Relaxed surfaces of SrSiAg2S4 (I222)

Miller indices refer to the conventional cell with roughly a = 6.7 Å, b = 6.7 Å, c = 7.6 Å. A slab's termination, or an adsorbate's site, needn't be the most stable one. Unless it was free, the lattice is the bulk crystal's, which may come from another functional.

A (001) slab (6 Ag, 12 S, 3 Si and 3 Sr atoms), relaxed in r2SCAN+rVV10 with the first 8 atoms held:
24
Lattice="6.7412 0 0 0 6.7794 0 0 0 26.0408" pbc="T T F"
Ag 0 3.39 11.474
S 4.606 2.129 11.829
S 2.135 4.65 11.829
Sr 0 0 13.02
Si 3.371 3.39 13.02
S 2.135 2.129 14.212
S 4.606 4.65 14.212
Ag 0 3.39 14.567
Ag 3.371 0 8.009
S 5.403 1.26 7.991
S 1.339 5.52 7.991
Si 0 0 9.095
Sr 3.371 3.39 9.371
S 1.205 1.282 10.357
S 5.537 5.498 10.357
Ag 3.371 0 10.95
Ag 3.371 0 15.091
S 5.537 1.282 15.683
S 1.205 5.498 15.683
Sr 3.371 3.39 16.669
Si 0 0 16.946
Ag 3.371 0 18.032
S 1.339 1.26 18.05
S 5.403 5.52 18.05
